Relaxed surfaces of Cd2SnSiAs4 (I-4)

Miller indices refer to the conventional cell with roughly a = 6.1 Å, c = 11.7 Å. A slab's termination, or an adsorbate's site, needn't be the most stable one. Unless it was free, the lattice is the bulk crystal's, which may come from another functional.

A (110) slab (12 As, 6 Cd, 3 Si and 3 Sn atoms), relaxed in r2SCAN+rVV10 with the first 8 atoms held:
24
Lattice="7.1247 0 0 -2.0711 6.817 0 0 0 25.1747" pbc="T T F"
Cd 3.562 0 11.443
Si -1.036 3.409 11.443
As -0.951 5.766 11.433
As 3.858 2.642 11.453
As 0.044 2.621 13.387
Cd 0 0 13.564
Sn 2.527 3.409 13.564
As 2.558 6.013 13.742
As 3.503 2.41 6.785
As -0.867 6.242 7.076
Cd 5.71 3.629 7.612
Si 3.271 0.358 7.706
As 2.545 5.939 9.133
Cd 2.61 3.255 9.172
Sn 7.084 0.003 9.312
As 0.067 2.603 9.535
As 3.661 2.352 15.663
As -0.735 5.967 15.708
Si 1.491 6.802 15.709
Cd -0.959 3.287 15.799
Sn 6.89 0.387 17.348
Cd 2.121 3.578 17.383
As 2.439 6.193 17.768
As -0.132 2.696 18.31

A (100) slab (16 As, 8 Cd, 4 Si and 4 Sn atoms), relaxed in r2SCAN+rVV10:
32
Lattice="6.0004 0 0 0 11.447 0 0 0 26.1444" pbc="T T F"
As 4.203 3.377 7.079
As 2.128 1.873 7.225
Sn 3.512 11.337 8.496
Si 0.048 2.719 8.63
Cd 3.403 5.229 8.693
Cd 5.532 9.328 9.037
As 1.229 4.373 9.862
As 4.281 7.258 10.134
As 1.767 10.124 10.136
As 4.787 1.46 10.16
Cd 2.948 2.927 11.359
Si 2.904 8.611 11.532
Sn 5.932 5.807 11.608
Cd 0.11 11.383 11.776
As 1.517 7.358 12.945
As 4.371 9.839 12.989
As 1.484 1.635 13.2
As 4.629 4.115 13.156
Cd 2.89 5.66 14.368
Sn 3.069 0.083 14.537
Si 0.096 2.888 14.612
Cd 0.052 8.651 14.785
As 4.719 1.534 16.011
As 1.233 4.401 16.008
As 4.213 7.184 15.985
As 1.771 10.097 16.282
Cd 3.468 3.604 17.107
Si 2.952 8.443 17.514
Cd 5.598 10.952 17.451
Sn 5.489 5.613 17.649
As 0.872 7.597 18.92
As 4.797 9.1 19.065

A (101) slab (24 As, 12 Cd, 6 Si and 6 Sn atoms), relaxed in r2SCAN+rVV10 with the first 20 atoms held:
48
Lattice="7.1247 0 0 2.0711 10.885 0 0 0 29.5105" pbc="T T F"
As 6.701 4.911 11.691
As 4.174 10.353 11.691
Cd 5.633 2.615 12.505
Cd 3.107 8.058 12.505
As 3.191 3.266 13.33
As 7.789 8.708 13.33
Sn 2.071 0.962 13.833
Sn 6.669 6.404 13.833
As 6.713 1.317 14.558
As 4.186 6.759 14.558
Si 3.107 4.75 15.162
Si 7.705 10.193 15.162
As 8 5.238 15.753
As 5.474 10.68 15.753
Cd 6.669 3.096 16.49
Cd 4.142 8.539 16.49
As 4.174 3.738 17.006
As 8.772 9.18 17.006
Cd 3.107 1.442 17.819
Cd 7.705 6.885 17.819
As 5.425 4.693 7.84
As 2.916 10.183 7.849
Sn 4.679 2.02 8.075
Sn 2.175 7.534 8.125
Cd 7.728 3.732 8.187
Cd 5.24 9.251 8.176
As 2.362 2.415 9.428
As 6.95 7.86 9.411
Si 0.98 0.515 9.885
Si 5.593 5.935 9.855
As 5.891 1.141 10.345
As 3.383 6.579 10.344
Cd 2.141 4.426 11.199
Cd 6.746 9.867 11.2
As 5.248 7.408 18.435
As 0.622 2.218 18.753
Sn 4.264 5.175 19.178
Sn 8.79 10.702 19.207
As 1.819 5.697 19.805
As 6.232 10.778 19.963
Si 5.211 8.641 20.371
Si 7.801 3.798 20.593
As 3.118 9.55 21.15
As 5.641 4.734 21.402
Cd 8.428 7.646 21.487
Cd 2.448 1.023 21.639
As 5.939 7.148 22.141
As 1.863 3.319 22.515

A (101) slab (24 As, 12 Cd, 6 Si and 6 Sn atoms), relaxed in r2SCAN+rVV10 with the first 20 atoms held:
48
Lattice="7.1247 0 0 2.0711 10.885 0 0 0 29.5105" pbc="T T F"
As 6.701 4.911 11.691
As 4.174 10.353 11.691
Cd 5.633 2.615 12.505
Cd 3.107 8.058 12.505
As 3.191 3.266 13.33
As 7.789 8.708 13.33
Sn 2.071 0.962 13.833
Sn 6.669 6.404 13.833
As 6.713 1.317 14.558
As 4.186 6.759 14.558
Si 3.107 4.75 15.162
Si 7.705 10.193 15.162
As 8 5.238 15.753
As 5.474 10.68 15.753
Cd 6.669 3.096 16.49
Cd 4.142 8.539 16.49
As 4.174 3.738 17.006
As 8.772 9.18 17.006
Cd 3.107 1.442 17.819
Cd 7.705 6.885 17.819
As 5.423 4.692 7.845
As 2.905 10.158 7.848
Sn 4.689 2.027 8.099
Sn 2.175 7.51 8.131
Cd 7.737 3.75 8.183
Cd 5.231 9.234 8.176
As 2.357 2.406 9.414
As 6.948 7.85 9.406
Si 0.983 0.505 9.876
Si 5.587 5.936 9.862
As 5.897 1.128 10.355
As 3.38 6.565 10.356
Cd 2.137 4.41 11.195
Cd 6.74 9.856 11.196
As 5.249 7.415 18.438
As 0.621 2.217 18.75
Sn 4.262 5.179 19.175
Sn 8.79 10.7 19.21
As 1.817 5.684 19.806
As 6.23 10.778 19.957
Si 5.208 8.642 20.376
Si 7.778 3.796 20.59
As 3.117 9.552 21.157
As 5.635 4.737 21.397
Cd 8.431 7.641 21.483
Cd 2.461 1.038 21.633
As 5.942 7.148 22.141
As 1.783 3.297 22.541

A (102) slab (20 As, 10 Cd, 5 Si and 5 Sn atoms), relaxed in r2SCAN+rVV10 with the first 8 atoms held:
40
Lattice="6.0004 0 0 0 16.5848 0 0 0 22.9738" pbc="T T F"
As 1.368 16.311 11.332
Cd 3 1.779 11.482
As 1.618 4.014 11.459
Si 3 5.926 11.482
As 1.633 7.848 11.495
Sn 3 10.072 11.482
Cd 3 14.218 11.482
As 1.382 12.115 11.642
As 1.135 4.034 6.978
As 1.357 8.478 7.002
As 1.589 12.125 7.074
As 1.161 16.342 7.358
Cd 2.439 6.17 7.717
Cd 2.564 2.012 7.776
Si 2.553 10.162 7.861
Sn 2.666 14.314 7.931
Sn 0.046 3.969 9.307
Cd 0.054 8.023 9.341
As 4.393 10.154 9.267
Cd 0.083 12.178 9.329
As 4.626 1.744 9.411
Si 5.996 16.426 9.397
As 4.36 5.981 9.534
As 4.709 14.427 9.454
As 4.399 5.946 13.391
Cd 0.035 3.883 13.585
As 4.611 10.136 13.579
Si 0.037 12.037 13.641
As 4.603 13.943 13.569
Sn 5.982 16.139 13.564
As 4.489 1.72 13.672
Cd 0.158 7.98 13.717
Si 2.628 1.659 14.981
Sn 2.55 5.8 15.19
Cd 2.501 9.929 15.214
Cd 2.546 13.978 15.181
As 0.975 12.001 15.748
As 1.485 16.381 15.71
As 1.529 3.487 15.856
As 1.307 7.75 16.146

A (103) slab (32 As, 16 Cd, 8 Si and 8 Sn atoms), relaxed in r2SCAN+rVV10 with the first 22 atoms held:
64
Lattice="11.0803 0 0 3.2495 11.5526 0 0 0 27.2593" pbc="T T F"
As 4.444 0.446 11.474
As 6.069 6.222 11.474
Cd 7.538 4.113 12.02
Cd 9.162 9.889 12.02
As 10.026 4.849 12.431
As 11.651 10.625 12.431
Si 11.453 3.012 12.825
Si 13.078 8.788 12.825
As 2.556 3.819 13.21
As 4.18 9.595 13.21
Sn 4.288 1.91 13.63
Sn 5.913 7.687 13.63
As 6.626 2.934 14.183
As 8.25 8.71 14.183
Cd 8.204 0.809 14.435
Cd 9.828 6.585 14.435
As 10.65 1.817 14.693
As 12.275 7.593 14.693
Cd 2.663 5.484 15.24
Cd 4.288 11.26 15.24
As 3.527 0.443 15.651
As 5.152 6.22 15.651
As 5.26 0.42 7.725
As 10.935 5.053 8.01
As 6.059 5.471 7.955
As 12.545 10.832 8.029
Sn 2.718 0.112 8.163
Cd 8.432 4.312 8.421
Cd 10.093 10.019 8.51
Cd 1.345 3.129 8.95
As 4.28 3.851 8.974
As 5.395 9.191 8.973
Cd 2.776 8.94 9.142
Si 6.724 7.259 9.503
Si 5.348 1.785 9.619
As 8.932 8.127 9.948
As 7.557 2.406 10.071
Sn 9.239 0.455 10.321
Sn 10.742 6.248 10.301
As 0.508 1.542 10.977
As 13.094 7.267 11.006
Cd 5.267 10.863 11.139
Cd 3.651 5.154 11.164
Si 8.219 10.131 16.036
Si 6.476 4.375 16.082
As 8.676 5.232 16.488
As 10.403 11.006 16.495
Sn 10.27 3.22 16.853
Sn 12.188 9.059 16.866
As 1.656 4.002 17.207
As 3.54 9.899 17.444
Cd 3.453 2.152 17.642
Cd 5.235 7.769 17.799
As 7.574 9.028 18.038
Cd 9.465 7.117 18.148
As 5.572 3.63 18.179
Cd 7.207 1.214 18.512
Si 2.267 5.75 18.498
Si 0.343 0.238 18.72
As 9.769 1.855 19.078
As 11.909 7.53 19.053
As 4.454 5.637 19.324
Sn 7.789 11.329 19.399
As 2.216 0.965 19.841

A (211) slab (16 As, 8 Cd, 4 Si and 4 Sn atoms), relaxed in r2SCAN+rVV10 with the first 13 atoms held:
32
Lattice="7.1247 0 0 -0.4557 11.0709 0 0 0 24.4619" pbc="T T F"
As 4.186 10.104 10.268
Cd 5.633 5.483 10.456
As 3.191 6.45 10.868
Cd 4.598 1.522 11.109
As 2.103 2.332 11.253
Si 3.107 8.632 11.762
As 0.876 9.343 12.047
Sn 2.071 4.67 12.415
As 6.713 5.33 12.881
Cd 1.036 0.709 13.068
As 5.718 1.676 13.481
Cd 6.669 7.819 13.722
As 4.174 8.629 13.866
Sn 4.698 4.159 7.302
As 2.07 3.753 7.508
As 0.63 0.327 8.035
As 6.398 7.119 8.443
Cd 2.501 10.599 8.477
Cd 1.549 5.996 8.782
Si 0.991 2.45 9.14
As 5.836 3.03 9.401
Sn 6.674 9.347 9.701
Si 5.642 3.764 14.496
As 3.394 4.76 14.738
Sn 4.224 10.991 14.998
Cd 2.428 7.313 15.31
As 2.299 0.752 15.481
Cd 1.647 3.265 15.911
Si 0.329 10.35 16.279
As 0.192 8.092 16.421
As 6.336 3.128 16.764
As 6.117 0.6 17.132

A (114) slab (20 As, 10 Cd, 5 Si and 5 Sn atoms), relaxed in r2SCAN+rVV10 with the first 16 atoms held:
40
Lattice="8.4859 0 0 4.243 10.2357 0 0 0 25.0768" pbc="T T F"
As 2.111 2.494 10.571
Cd 6.364 10.077 10.749
Si 10.607 10.077 10.749
As 6.374 2.2 10.769
Cd 4.243 3.2 11.935
Sn 8.486 3.2 11.935
As 4.42 5.821 12.008
As 8.309 5.804 12.02
As 10.597 9.212 12.943
Si 6.364 6.559 13.121
Cd 10.607 6.559 13.121
As 6.374 8.918 13.142
Cd 4.243 9.918 14.308
Sn 8.486 9.918 14.308
As 4.066 2.287 14.392
As 8.663 2.303 14.381
As 3.261 2.631 6.698
As 9.22 2.789 6.702
Sn 4.966 0.943 7.763
As 6.271 6.11 7.838
Cd 8.09 0.805 7.858
As 10.594 5.892 8.218
Si 2.019 3.609 8.505
Cd 6.394 3.66 8.53
Cd 8.332 6.553 9.449
Sn 4.288 6.564 9.474
As 8.673 9.382 9.571
As 4.074 9.241 9.69
As 6.355 5.78 15.369
Si 2.051 3.059 15.521
Cd 6.374 3.124 15.488
As 2.393 5.393 15.503
Cd 8.697 6.561 16.168
As 4.374 8.701 16.737
As 8.939 9.169 16.844
Sn 4.382 6.023 17.197
Si 11.137 10.12 17.155
Cd 6.493 10.234 17.325
As 7.354 2.046 17.792
As 1.369 2.395 17.756

A (121) slab (16 As, 8 Cd, 4 Si and 4 Sn atoms), relaxed in r2SCAN+rVV10 with the first 13 atoms held:
32
Lattice="7.1247 0 0 0.4557 11.0709 0 0 0 24.4804" pbc="T T F"
As 0.412 8.718 10.621
Sn 5.054 7.923 10.759
As 6.004 1.788 11.018
Cd 3.562 0.813 11.412
As 5.022 5.449 11.593
Cd 2.527 4.774 12.065
As 3.722 9.44 12.415
Si 1.491 8.736 12.718
As 2.483 2.421 13.233
Sn 7.125 1.626 13.371
As 1.407 6.562 13.631
Cd 6.089 5.587 14.025
As 0.424 10.223 14.206
As 5.507 0.844 7.349
Sn 2.359 3.117 7.71
As 5.114 3.289 7.902
As 4.266 8.259 8.255
Si 4.267 10.646 8.315
As 2.177 0.876 9.159
Cd 1.969 7.128 9.159
Cd 7.37 10.992 9.384
As 1.274 4.631 9.721
Si 6.116 3.925 10.04
Cd 4.992 9.512 14.802
As 5.737 3.138 14.952
Si 3.552 2.314 15.389
Sn 3.103 6.202 15.583
Cd 2.235 10.622 15.893
As 5.312 7.214 16.082
Cd 0.486 3.508 16.571
As 3.968 0.398 16.67
As 2.917 3.981 17.007
